Relaxed crystal structures

YInTe3 (Cmc21), relaxed in rev-vdW-DF2:
{"group": "Cmc2_1", "cell": {"a": 4.407, "b": 22.472, "c": 7.248}, "sites": [["Y", "4a", 0, 0.1653, 0], ["In", "4a", 0, 0.3843, 0.0831], ["Te", "4a", 0, 0.0548, 0.746], ["Te", "4a", 0, 0.2712, 0.2712], ["Te", "4a", 0, 0.4013, 0.7034]]}

ScGaTe3 (Cmc21), relaxed in rev-vdW-DF2:
{"group": "Cmc2_1", "cell": {"a": 4.148, "b": 21.738, "c": 6.875}, "sites": [["Sc", "4a", 0, 0.1657, 0], ["Ga", "4a", 0, 0.3816, 0.0897], ["Te", "4a", 0, 0.0575, 0.7443], ["Te", "4a", 0, 0.2715, 0.2676], ["Te", "4a", 0, 0.3975, 0.7125]]}

ScAlTe3 (Cmc21), relaxed in rev-vdW-DF2:
{"group": "Cmc2_1", "cell": {"a": 4.142, "b": 21.823, "c": 6.894}, "sites": [["Sc", "4a", 0, 0.1654, 0], ["Al", "4a", 0, 0.3817, 0.0904], ["Te", "4a", 0, 0.0581, 0.7409], ["Te", "4a", 0, 0.2727, 0.2642], ["Te", "4a", 0, 0.3957, 0.7152]]}

YGaTe3 (Cmc21), relaxed in rev-vdW-DF2:
{"group": "Cmc2_1", "cell": {"a": 4.264, "b": 22.472, "c": 7.083}, "sites": [["Y", "4a", 0, 0.1644, 0], ["Ga", "4a", 0, 0.3861, 0.0893], ["Te", "4a", 0, 0.0557, 0.7343], ["Te", "4a", 0, 0.2767, 0.249], ["Te", "4a", 0, 0.4006, 0.7222]]}
